Relaxed structures: amorphous SiO2/HfO2 with an oxide layer of 75% Nb and 25% P

Each slab has the added oxide between SiO2 below and HfO2 above. Learned potentials melted, quenched and relaxed it. DFT then relaxed only its middle, for up to 12 steps.

A slab (Hf24Nb6O116P2Si24), relaxed in r2SCAN:
172
Lattice="10.5 0 0 0 10.5 0 0 0 30" pbc="T T F"
O 3.003 5.303 5.209
O 2.218 7.992 5.242
O 0.328 6.162 5.442
O 0.389 10.054 5.479
Si 1.937 6.441 5.747
O 3.007 0.001 5.772
O 3.948 2.685 5.763
O 8.006 0.011 5.9
O 5.602 4.932 5.989
O 9.13 8.247 5.968
Si 1.809 9.397 6.005
Si 4.059 4.326 6.055
O 8.254 5.712 6.207
Si 9.542 6.713 6.32
Si 9.46 9.825 6.263
Si 3.913 1.186 6.481
O 5.473 0.71 6.638
Si 6.841 5.403 6.986
Si 6.946 0.243 7.144
O 2.064 6.485 7.372
O 3.537 4.511 7.536
O 1.465 8.93 7.567
O 6.519 6.773 7.81
O 10.076 6.903 7.847
O 9.767 10.467 7.753
O 3.166 1.264 7.927
O 7.048 4.171 8.042
O 6.835 9.361 8.014
O 7.665 1.368 8.095
Si 1.074 7.456 8.208
Si 3.398 2.98 8.464
Si 9.141 1.09 8.769
Si 6.793 7.977 8.869
O 10.055 2.446 9.005
O 4.872 2.938 9.135
O 2.139 3.147 9.437
Si 6.296 3.686 9.417
O 1.307 7.214 9.781
O 8.043 7.718 9.851
O 5.479 8.269 9.864
Si 0.613 3.169 10.002
O 8.774 0.557 10.238
O 0.257 4.736 10.189
O 6.029 5.039 10.268
O 7.159 2.683 10.37
O 6.167 0.203 10.453
Si 7.384 1.159 10.873
Si 0.702 6.149 10.865
Si 5.305 9.444 10.981
O 3.856 10.135 11.343
O 0.519 2.351 11.383
Si 8.45 7.458 11.417
O 9.926 6.853 11.517
Si 6.128 5.449 11.833
O 1.785 5.873 12.021
O 7.477 6.322 12.048
O 8.484 8.882 12.177
O 4.905 6.421 12.27
O 5.768 8.832 12.435
O 7.619 0.965 12.453
Si 3.598 0.438 12.749
O 5.982 4.061 12.677
Si 0.615 1.576 12.79
O 2.082 0.931 12.891
O 4.544 1.771 12.916
O 10.092 0.344 12.988
Si 8.574 10.264 13.012
O 3.423 4.188 13.132
Si 4.749 3.311 13.415
Si 2.462 5.459 13.42
Nb 4.854 7.691 13.708
O 0.277 2.711 13.915
O 3.864 9.801 13.914
O 3.174 6.793 14.061
O 1.344 4.904 14.485
O 8.068 9.986 14.512
O 6.056 6.727 14.74
O 8.121 4.118 14.945
O 5.098 3.39 15.011
P 1.028 3.463 15.093
O 2.22 2.7 15.49
O 4.763 1.118 15.916
O 4.911 8.474 15.881
O 2.051 9.016 15.912
O 8.943 1.598 16.047
O 9.521 8.416 16.006
Nb 3.738 9.895 15.998
O 10.488 3.755 16.19
P 5.146 2.558 16.329
Nb 8.731 10.248 16.283
Nb 8.485 3.433 16.446
O 6.593 2.627 16.833
Nb 5.759 6.681 16.757
O 4.201 5.857 16.985
Nb 0.625 8.255 16.968
O 7.092 5.425 17.095
O 4.184 3.126 17.346
O 0.582 6.454 17.253
O 7.289 10.13 17.394
O 10.317 10.175 17.474
O 3.764 10.024 17.793
O 8.94 4.137 18.53
Hf 3.515 4.65 18.614
O 5.973 7.229 18.638
O 1.715 3.7 18.708
O 1.227 8.64 18.79
Hf 0.317 5.286 19.049
O 9.057 1.444 19.113
O 9.109 6.614 19.138
O 5.54 1.601 19.217
Hf 7.385 5.444 19.198
O 2.218 6.15 19.219
Hf 7.275 0.389 19.316
O 5.498 4.606 19.294
O 2.019 0.938 19.407
Hf 0.171 10.46 19.521
Hf 4.005 0.221 19.654
O 8.684 9.492 19.786
O 5.87 9.668 20.09
O 3.584 3.781 20.492
O 3.558 9.003 20.521
Hf 1.884 2.644 20.551
Hf 9.03 2.777 20.624
Hf 2.014 7.704 20.564
Hf 5.373 7.802 20.61
Hf 5.525 3.006 20.668
O 0.195 3.916 20.666
O 7.414 4.027 20.724
Hf 9.208 7.85 20.711
O 0.313 6.508 21.016
O 7.236 6.842 20.996
O 0.385 9.075 21.008
O 0.173 1.383 21.127
O 7.309 1.471 21.122
O 3.837 6.627 21.141
O 3.812 1.466 21.206
O 2.021 2.57 22.776
O 5.518 2.57 22.772
O 9.02 2.572 22.773
O 2.022 7.817 22.759
O 5.525 7.821 22.759
O 9.028 7.818 22.757
O 2.023 0.043 22.963
O 5.522 0.044 22.967
O 9.025 0.044 22.961
O 2.025 5.288 22.959
O 5.523 5.291 22.951
O 9.024 5.29 22.957
Hf 0.275 6.405 23.239
Hf 3.774 6.407 23.238
Hf 7.274 6.408 23.237
Hf 0.273 1.159 23.255
Hf 3.772 1.159 23.259
Hf 7.274 1.159 23.256
Hf 2.023 9.066 24.347
Hf 5.524 9.068 24.349
Hf 9.025 9.067 24.345
Hf 2.024 3.823 24.358
Hf 5.523 3.826 24.353
Hf 9.021 3.824 24.355
O 0.269 2.525 24.73
O 3.774 2.528 24.733
O 7.271 2.53 24.729
O 0.273 7.769 24.715
O 3.777 7.774 24.71
O 7.276 7.775 24.71
O 0.274 4.968 24.773
O 3.775 4.972 24.773
O 7.27 4.974 24.771
O 0.273 10.211 24.777
O 3.77 10.215 24.782
O 7.276 10.216 24.777

A slab (Hf24Nb6O116P2Si24), relaxed in r2SCAN:
172
Lattice="10.5 0 0 0 10.5 0 0 0 30" pbc="T T F"
O 7.656 1.917 5.448
O 2.867 2.865 5.412
O 5.545 3.432 5.379
O 0.218 3.483 5.374
O 0.972 0.906 5.511
O 0.403 8.743 5.568
O 8.999 10.304 5.567
O 10.279 6.094 5.685
O 8.203 4.44 5.783
Si 1.363 2.436 5.901
Si 7.058 3.302 5.996
Si 9.795 4.607 6.135
O 2.228 7.192 6.097
Si 0.024 10.211 6.089
Si 7.805 0.562 6.312
Si 4.264 2.882 6.258
Si 0.621 7.326 6.308
O 6.435 10.212 6.308
O 4.045 9.175 6.558
O 4.459 1.349 6.787
Si 3.308 7.849 7.106
Si 5.028 10.358 7.091
O 4.31 6.599 7.396
O 1.403 2.57 7.522
O 4.238 3.925 7.516
O 6.815 3.069 7.566
O 10.083 4.404 7.746
O 0.079 10.281 7.726
O 8.265 0.832 7.858
O 2.075 5.135 7.927
O 0.199 7.421 7.892
Si 3.682 5.298 8.149
Si 1.043 3.939 8.322
O 2.537 8.238 8.495
O 5.268 10.115 8.67
Si 9.358 0.05 8.779
Si 7.06 3.274 9.184
Si 1.141 7.837 9.197
O 8.584 9.13 9.153
O 7.052 4.852 9.594
O 4.032 5.673 9.684
O 8.534 2.801 9.768
O 0.804 3.426 9.827
O 5.817 2.572 9.982
O 9.867 0.649 10.169
O 0.656 8.992 10.218
Si 5.101 9.713 10.238
O 1.786 6.792 10.283
O 4.115 8.427 10.407
Si 3.415 6.942 10.514
Si 9.851 3.405 10.573
Si 7.957 8.585 10.56
O 9.541 5.007 10.657
O 7.826 6.999 10.705
Si 7.982 5.416 10.808
O 6.533 9.253 10.806
O 4.721 0.528 11.13
Si 10.286 9.938 11.206
Si 5.185 2.077 11.421
O 8.996 9.101 11.695
O 10.085 2.683 12.004
O 3.732 6.584 12.031
O 3.962 2.853 12.168
O 7.652 4.645 12.208
O 0.425 0.159 12.467
O 6.402 2.347 12.499
Si 0.221 1.654 13.097
Si 6.928 3.664 13.273
O 1.756 1.981 13.49
Si 3.209 6.405 13.498
O 6.952 7.133 13.541
O 5.741 4.809 13.719
O 2.819 4.901 13.768
O 1.911 7.341 13.796
Nb 3.162 3.056 13.992
P 5.974 6.24 14.288
O 9.9 7.141 14.269
O 9.889 1.743 14.446
O 4.545 6.849 14.367
O 8.744 9.721 14.436
O 7.596 3.223 14.659
O 4.516 2.251 14.881
P 0.784 7.246 14.898
Nb 8.187 8.195 14.93
O 0.909 8.651 15.571
O 6.552 6.132 15.701
O 2.022 3.465 15.803
O 1.096 6.132 15.845
O 6.569 8.813 15.754
Hf 8.858 2.33 15.993
O 4.434 4.323 16.453
O 4.745 0.279 16.645
O 9.715 3.978 16.73
O 9.013 8.095 16.741
Hf 5.439 2.336 16.761
O 9.897 0.618 16.983
O 4.481 7.43 16.953
O 7.311 1.412 17.055
Nb 1.094 4.34 17.123
Nb 5.34 9.162 17.146
Nb 10.447 9.371 17.11
Nb 5.387 5.573 17.287
O 6.717 3.963 17.41
O 1.327 8.996 18.309
O 1.061 3.085 18.431
O 4.603 2.382 18.473
O 1.556 5.841 18.495
O 6.777 9.288 18.505
O 6.792 6.108 18.71
O 4.23 5.822 18.84
O 4.147 9.125 18.841
O 8.996 2.45 18.922
O 9.311 5.981 18.914
O 9.355 9.378 18.887
Hf 8.146 0.637 18.966
Hf 8.126 4.305 18.974
Hf 2.844 7.46 19.068
Hf 8.109 7.655 19.281
O 6.526 0.818 20.072
O 6.572 4.006 20.213
O 1.217 0.723 20.308
Hf 0.272 2.519 20.313
Hf 5.076 2.434 20.374
Hf 0.323 5.797 20.391
Hf 0.315 9.517 20.441
Hf 5.359 9.518 20.394
Hf 5.442 5.818 20.479
O 1.405 7.643 20.468
O 6.599 7.746 20.606
O 9.208 0.534 20.781
O 1.299 4.148 20.759
O 9.277 4.216 20.773
O 4.032 7.525 20.802
O 4.156 0.627 20.902
O 4.173 4.185 20.921
O 9.328 7.695 20.858
O 5.223 2.4 22.499
O 10.474 2.401 22.501
O 5.226 5.902 22.501
O 10.476 5.901 22.502
O 5.226 9.4 22.502
O 10.475 9.4 22.5
O 2.697 2.399 22.695
O 7.947 2.398 22.695
O 2.696 5.897 22.696
O 7.948 5.897 22.696
O 2.697 9.396 22.696
O 7.947 9.398 22.696
Hf 3.81 0.648 22.983
Hf 9.061 0.648 22.983
Hf 3.811 4.147 22.984
Hf 9.062 4.147 22.984
Hf 3.812 7.647 22.985
Hf 9.061 7.649 22.985
Hf 1.225 2.396 24.084
Hf 6.474 2.396 24.084
Hf 1.225 5.896 24.087
Hf 6.476 5.896 24.086
Hf 1.226 9.395 24.086
Hf 6.475 9.396 24.085
O 2.37 0.646 24.507
O 7.62 0.646 24.507
O 10.429 0.65 24.458
O 5.178 0.651 24.457
O 2.371 4.146 24.51
O 7.621 4.146 24.509
O 10.429 4.15 24.459
O 5.179 4.15 24.456
O 2.37 7.644 24.509
O 7.62 7.645 24.508
O 5.178 7.65 24.46
O 10.428 7.652 24.46

A slab (Hf24Nb6O116P2Si24), relaxed in r2SCAN:
172
Lattice="10.5 0 0 0 10.5 0 0 0 30" pbc="T T F"
O 1.528 5.65 5.299
O 10.086 7.745 5.398
O 4.692 8.739 5.439
O 2.846 0.21 5.547
O 2.357 2.89 5.5
O 7.409 8.107 5.486
O 0.362 1.265 5.574
O 3.949 4.829 5.924
O 2.122 8.178 5.918
Si 0.961 7.053 5.98
O 8.904 10.155 5.968
Si 1.901 1.433 6.062
Si 2.369 4.428 6.053
Si 8.849 8.543 6.119
Si 3.306 9.261 6.146
O 8.444 2.309 6.199
O 6.804 4.389 6.212
Si 5.981 8.136 6.25
Si 9.491 1.085 6.419
Si 5.364 5.053 6.693
O 5.612 6.641 6.733
Si 8.04 3.655 7.023
O 9.398 4.539 7.275
O 1.598 4.3 7.509
O 0.579 6.617 7.497
O 6.166 9.104 7.558
O 1.927 1.31 7.695
O 8.875 8.168 7.693
O 3.611 9.394 7.745
O 9.86 1.13 8.007
Si 0.256 5.11 8.013
O 5.057 4.369 8.124
O 7.438 3.297 8.5
Si 4.966 9.235 8.636
Si 0.757 1.27 8.811
Si 9.341 7.398 9.075
Si 6.236 4.124 9.227
O 9.983 5.758 9.36
O 0.683 2.814 9.492
O 6.786 5.603 9.468
O 5.225 7.827 9.452
O 0.049 8.337 9.505
O 5.258 10.411 9.745
O 0.929 0.208 10.02
O 8.02 7.627 10.006
Si 6.501 7.035 10.131
O 5.713 3.492 10.597
Si 0.495 9.277 10.714
Nb 0.646 3.977 11.024
O 1.595 5.645 11.27
Si 5.825 10.477 11.31
O 1.742 8.48 11.356
O 7.454 10.389 11.379
O 9.401 4.062 11.591
O 6.03 6.859 11.653
O 9.788 9.318 11.774
O 5.52 1.401 12.038
Si 5.812 2.995 12.142
Si 1.895 7.05 12.118
O 5.064 9.273 12.084
O 1.279 2.85 12.218
O 3.476 7.047 12.46
Si 8.667 10.265 12.484
Si 4.976 7.71 12.569
O 7.209 3.498 12.826
O 9.519 1.049 12.916
O 4.644 3.603 13.086
Si 8.691 4.108 13.098
O 0.737 7.013 13.277
O 8.866 5.679 13.494
O 7.919 9.645 13.797
O 1.656 0.102 14.034
Hf 0.487 1.937 14.01
O 5.506 7.532 14.053
O 9.589 3.341 14.158
Si 9.999 6.568 14.255
O 2.124 3.196 14.602
Nb 3.786 3.859 14.772
O 3.32 8.797 14.828
O 9.149 7.73 14.963
O 3.851 5.64 15.132
Si 8.12 8.947 15.242
P 2.445 9.987 15.175
O 0.294 5.839 15.484
O 3.413 0.593 15.731
Hf 4.657 7.397 15.806
O 0.344 1.584 15.981
O 4.74 2.922 16.089
O 6.739 8.631 16.055
O 8.94 9.902 16.286
O 1.516 9.63 16.37
O 6.261 6.048 16.66
O 2.669 7.191 16.87
Nb 1.211 6.047 17.105
Nb 10.144 0.482 17.249
Nb 4.435 1.327 17.188
O 8.636 5.025 17.235
O 5.96 0.463 17.299
O 2.236 4.521 17.253
P 7.469 5.932 17.57
O 4.488 8.564 17.608
O 9.101 1.656 18.148
O 7.905 7.339 18.114
Hf 6.464 8.967 18.114
Hf 2.407 8.896 18.217
O 0.696 7.558 18.333
O 3.445 0.289 18.537
O 4.307 2.634 18.749
O 0.758 10.377 18.725
O 0.704 2.731 18.908
O 0.496 5.203 18.892
O 7.012 5.354 18.966
Hf 9.37 3.648 19.074
O 4.148 5.159 19.144
O 7.659 10.06 19.101
O 7.27 2.865 19.186
Hf 2.293 4.02 19.309
Nb 5.697 3.866 19.634
O 5.88 7.771 19.901
O 2.63 7.866 19.959
Hf 0.465 6.757 20.299
Hf 7.729 1.079 20.366
Hf 0.606 1.223 20.412
Hf 4.19 6.7 20.444
Hf 3.963 1.187 20.466
Hf 7.697 6.787 20.462
O 9.343 7.816 20.562
O 9.36 2.544 20.667
O 2.438 2.567 20.657
O 9.21 5.284 20.657
O 5.767 0.241 20.841
O 2.225 5.411 20.847
O 2.313 0.054 20.946
O 9.421 0.106 20.946
O 5.453 2.799 21.03
O 5.843 5.373 20.991
O 0.552 1.252 22.541
O 4.053 1.251 22.543
O 7.555 1.253 22.542
O 0.555 6.5 22.54
O 4.054 6.501 22.538
O 7.554 6.503 22.54
O 0.558 3.974 22.736
O 4.056 3.974 22.737
O 7.556 3.976 22.736
O 0.56 9.226 22.738
O 4.056 9.224 22.738
O 7.556 9.226 22.737
Hf 2.307 5.089 23.024
Hf 5.806 5.09 23.024
Hf 9.307 5.089 23.023
Hf 2.309 10.339 23.028
Hf 5.806 10.34 23.027
Hf 9.308 10.339 23.025
Hf 0.557 2.503 24.125
Hf 4.056 2.504 24.127
Hf 7.557 2.504 24.125
Hf 0.557 7.753 24.125
Hf 4.056 7.752 24.125
Hf 7.555 7.753 24.124
O 2.304 1.211 24.497
O 5.806 1.211 24.497
O 9.307 1.207 24.497
O 9.307 3.649 24.548
O 2.308 6.46 24.494
O 5.805 6.46 24.495
O 9.305 6.457 24.495
O 9.307 8.897 24.548
O 2.307 3.652 24.554
O 5.807 3.651 24.551
O 2.307 8.901 24.556
O 5.806 8.9 24.553

A slab (Hf24Nb6O116P2Si24), relaxed in r2SCAN:
172
Lattice="10.5 0 0 0 10.5 0 0 0 30" pbc="T T F"
O 2.196 9.582 5.276
O 3.457 1.497 5.415
O 4.907 9.695 5.435
O 2.229 6.995 5.561
O 3.56 4.339 5.658
O 10.252 8.343 5.792
Si 3.481 10.419 5.846
Si 1.383 8.343 5.995
O 7.583 8.795 6.046
Si 3.714 2.834 6.345
Si 2.72 5.62 6.325
Si 6.082 9.27 6.511
O 9.355 0.16 6.631
O 10.402 2.577 6.556
O 1.267 4.969 6.646
Si 9.071 9.065 6.702
O 5.261 2.635 6.865
O 6.335 0.138 7.326
Si 0.986 3.529 7.32
Si 9.438 1.567 7.412
O 2.467 2.821 7.442
O 5.471 8.047 7.375
O 3.37 10.364 7.487
O 7.912 2.169 7.565
O 3.667 6.087 7.571
O 1.453 8.596 7.601
Si 6.341 1.71 7.682
O 9.073 8.654 8.291
Si 4.519 7.212 8.384
Si 2.511 9.425 8.505
O 0.241 3.894 8.693
O 10.253 1.353 8.806
O 9.43 6.233 9.032
O 3.45 8.221 9.095
O 5.981 1.754 9.214
O 5.476 6.429 9.392
Si 9.09 7.71 9.618
O 1.732 10.269 9.633
Si 10.046 4.892 9.751
Si 0.769 1.037 10.024
O 7.603 7.729 10.347
O 1.789 2.257 10.371
O 8.77 4.197 10.494
Si 5.592 2.086 10.697
O 4.278 3.018 10.652
Si 6.264 6.867 10.729
O 10.235 8.147 10.73
O 0.656 5.235 10.848
O 10.365 0.762 11.36
Si 2.893 2.779 11.441
O 6.777 2.858 11.426
O 5.343 0.686 11.473
O 6.707 5.54 11.503
Si 7.607 4.216 11.601
O 5.099 7.593 11.615
O 2.208 7.314 11.769
Si 0.618 7.764 12.064
O 3.414 9.481 12.146
O 0.142 3.151 12.293
O 2.606 4.133 12.281
Si 3.65 7.899 12.282
Si 4.176 0.337 12.53
O 3.157 1.583 12.52
Si 10.315 1.649 12.732
Nb 0.897 4.857 12.769
O 10.393 6.531 12.831
O 0.759 8.973 13.147
O 8.044 4.135 13.163
O 8.901 1.677 13.537
O 0.868 1.004 13.788
O 3.897 7.407 13.865
O 4.772 0.04 13.993
Si 8.016 2.875 14.177
O 1.96 5.922 14.209
Si 0.822 10.009 14.377
O 6.578 2.15 14.477
O 0.267 4.132 14.522
P 3.216 6.399 14.867
O 9.846 9.893 15.088
O 4.167 5.25 15.191
O 7.326 9.935 15.355
Nb 5.535 0.952 15.465
O 1.951 9.778 15.507
O 8.418 3.506 15.618
O 4.121 2.124 15.799
O 7.603 6.506 15.775
P 8.71 9.95 16.092
O 2.902 7.164 16.175
Nb 0.338 3.836 16.327
O 5.014 9.305 16.28
Nb 6.654 8.188 16.56
Hf 4.081 3.88 16.736
O 0.131 2.084 16.751
O 2.113 4.206 16.787
Nb 7.711 4.973 16.789
O 8.665 8.599 16.81
O 6.047 4.098 16.892
O 5.527 6.846 17.037
Hf 3.07 9.064 16.969
O 8.76 0.596 17.053
O 6.06 0.984 17.274
O 9.583 4.796 17.369
O 3.354 0.052 18.361
O 1.524 8.402 18.458
O 6.826 8.468 18.486
Hf 9.501 1.841 18.561
O 3.953 5.432 18.649
O 7.433 5.693 18.631
O 4.074 2.738 18.687
O 7.753 3.039 18.681
O 0.834 5.867 18.828
O 4.008 8.016 18.778
O 0.741 3.02 18.927
Hf 6.237 1.661 19.076
Hf 5.702 6.728 19.078
O 0.377 0.457 19.165
Hf 2.224 1.551 19.239
Nb 2.393 6.636 19.188
O 8.016 0.619 19.557
O 5.642 0.074 20.203
Hf 0.717 9.263 20.159
Hf 7.482 9.349 20.243
Hf 4.007 9.46 20.239
Hf 4.136 4.089 20.317
Hf 7.74 4.369 20.309
Hf 0.469 4.419 20.369
O 5.8 5.315 20.532
O 9.326 5.462 20.619
O 9.342 8.582 20.557
O 2.357 0.076 20.671
O 5.848 2.828 20.737
O 9.381 2.887 20.69
O 2.433 5.366 20.682
O 5.812 8.05 20.747
O 2.501 2.776 20.801
O 2.323 7.957 20.758
O 0.603 3.986 22.412
O 4.102 3.984 22.413
O 7.604 3.986 22.412
O 0.603 9.234 22.394
O 4.099 9.233 22.393
O 7.601 9.233 22.396
O 0.604 1.462 22.603
O 4.107 1.46 22.602
O 7.606 1.462 22.604
O 0.603 6.707 22.595
O 4.104 6.708 22.597
O 7.603 6.707 22.596
Hf 2.356 2.576 22.898
Hf 5.855 2.576 22.899
Hf 9.354 2.578 22.898
Hf 2.354 7.825 22.878
Hf 5.854 7.824 22.878
Hf 9.354 7.823 22.879
Hf 0.603 5.244 23.991
Hf 4.103 5.245 23.992
Hf 7.603 5.244 23.993
Hf 0.605 10.488 23.982
Hf 4.105 10.486 23.981
Hf 7.606 10.488 23.983
O 2.355 9.199 24.347
O 5.852 9.199 24.345
O 9.357 9.197 24.346
O 2.355 1.137 24.418
O 5.857 1.137 24.421
O 9.355 1.136 24.42
O 2.352 3.952 24.367
O 5.853 3.952 24.367
O 9.352 3.952 24.367
O 2.353 6.394 24.412
O 5.853 6.394 24.414
O 9.353 6.393 24.413

A slab (Hf24Nb6O116P2Si24), relaxed in r2SCAN:
172
Lattice="10.5 0 0 0 10.5 0 0 0 30" pbc="T T F"
O 2.8 1.732 5.174
O 3.78 4.45 5.267
O 2.109 9.531 5.407
O 5.702 6.305 5.522
O 2.849 6.98 5.599
Si 4.111 5.93 5.918
Si 3.501 2.99 5.957
O 8.087 7.658 5.993
Si 2.239 0.499 6.105
Si 1.842 8.138 6.248
O 0.204 7.961 6.305
O 4.866 2.257 6.447
O 8.111 5.045 6.395
Si 7.133 6.383 6.395
O 0.777 1.049 6.532
O 9.102 10.183 6.51
O 8.94 2.442 6.82
Si 9.228 8.556 6.762
Si 9.775 1.052 7.119
O 2.535 3.349 7.221
O 3.264 0.193 7.386
Si 8.142 3.76 7.42
O 4.159 5.885 7.542
O 6.579 3.515 7.698
O 2.259 8.384 7.817
Si 5.511 2.351 7.921
O 6.653 6.576 7.937
O 4.837 8.443 7.951
Si 3.508 9.333 8.28
Si 5.133 6.892 8.385
O 8.918 8.432 8.353
O 6.283 1.079 8.567
O 9.939 0.973 8.739
Si 2.794 3.078 8.79
O 8.663 4.085 8.931
O 4.367 2.756 8.99
O 1.934 1.688 9.106
Si 0.739 0.748 9.694
O 2.343 4.196 9.839
Si 9.295 9.152 9.807
O 0.398 9.626 9.784
O 3.541 9.759 9.814
O 4.942 6.612 9.944
O 8.053 10.207 10.037
Si 6.929 0.861 10.054
Si 7.905 3.843 10.368
O 7.593 2.255 10.546
O 6.482 4.6 10.63
O 5.665 0.451 10.985
Si 5.35 5.631 11.177
Si 4.341 10.052 11.197
O 0.83 1.163 11.251
O 9.246 8.365 11.263
O 9.015 4.394 11.393
Si 2.572 4.171 11.461
O 3.941 5.007 11.73
O 4.753 8.666 11.873
O 2.828 2.695 12.05
O 1.134 4.603 12.085
O 3.241 0.193 12.164
Si 2.091 1.288 12.302
O 6.034 6.505 12.364
Si 10.123 4.18 12.532
Si 8.804 8.923 12.748
O 7.187 8.927 12.785
Si 5.845 8.039 12.864
O 9.895 2.663 13.045
O 9.395 10.425 13.039
O 1.305 1.036 13.691
Si 10.181 1.203 13.692
O 9.796 5.254 13.696
O 9.22 7.918 13.983
O 5.301 8.074 14.383
O 4.621 2.324 14.788
Nb 9.344 6.364 15.105
O 9.757 1.325 15.253
O 2.769 7.781 15.47
O 6.958 2.896 15.729
O 7.771 5.736 15.751
P 5.442 2.645 15.949
Nb 4.556 8.184 16.12
O 9.966 4.507 16.204
O 0.472 9.671 16.328
O 0.212 6.91 16.379
O 5.044 4.043 16.688
O 6.355 9.075 16.747
O 2.136 4.421 16.809
Nb 10.299 0.872 16.981
Hf 8.051 4.024 17.003
O 4.708 6.595 16.978
Nb 1.71 8.443 16.957
O 5.356 1.66 17.16
O 3.414 9.281 17.266
O 1.402 1.611 17.369
O 8.475 7.822 17.48
O 9.145 2.382 17.618
Nb 3.663 4.997 17.622
O 8.458 10.311 17.581
Nb 0.479 5.265 17.651
P 7.577 9.059 17.662
O 2.135 6.614 17.857
O 9.057 5.259 18.32
O 3.598 3.309 18.877
O 7.105 3.375 18.863
O 1.144 8.816 18.892
O 0.688 3.799 18.96
Hf 5.292 1.97 19.123
O 7.056 8.81 19.13
O 10.484 0.861 19.305
Hf 1.874 1.987 19.432
O 3.69 5.679 19.437
Hf 8.617 6.956 19.439
O 3.616 0.852 19.46
Hf 8.667 1.928 19.547
O 6.929 6.06 19.547
O 0.271 6.315 19.53
O 6.961 0.884 19.609
Hf 2.282 7.24 19.913
O 3.949 8.322 19.938
O 9.037 8.579 20.699
O 5.393 3.146 20.819
O 8.998 3.358 20.818
Hf 7.013 4.593 20.814
Hf 0.218 9.733 20.759
Hf 0.181 4.64 20.852
Hf 3.521 9.895 20.922
Hf 7.261 9.856 20.896
O 1.91 3.27 21.021
Hf 3.73 4.353 20.953
O 1.767 0.631 21.209
O 8.861 0.554 21.307
O 8.87 5.801 21.308
O 1.769 8.589 21.343
O 5.387 0.087 21.401
O 1.96 5.788 21.387
O 5.332 5.596 21.492
O 0.121 4.576 23.018
O 3.622 4.575 23.015
O 7.122 4.574 23.017
O 0.12 9.826 23.015
O 3.622 9.824 23.015
O 7.121 9.825 23.016
O 0.121 1.853 23.212
O 3.622 1.851 23.211
O 7.122 1.852 23.213
O 0.123 7.104 23.209
O 3.622 7.102 23.213
O 7.123 7.101 23.212
Hf 1.871 0.739 23.497
Hf 5.372 0.739 23.5
Hf 8.87 0.74 23.5
Hf 1.871 5.99 23.5
Hf 5.372 5.989 23.5
Hf 8.872 5.989 23.5
Hf 0.122 3.325 24.601
Hf 3.622 3.325 24.599
Hf 7.122 3.326 24.601
Hf 0.122 8.574 24.598
Hf 3.622 8.575 24.6
Hf 7.123 8.574 24.6
O 1.871 2.179 25.023
O 5.372 2.179 25.024
O 8.872 2.181 25.025
O 1.875 4.62 24.973
O 5.368 4.62 24.973
O 8.868 4.621 24.975
O 1.871 7.429 25.025
O 5.373 7.429 25.025
O 8.874 7.429 25.025
O 1.87 9.87 24.971
O 5.371 9.869 24.973
O 8.87 9.87 24.973
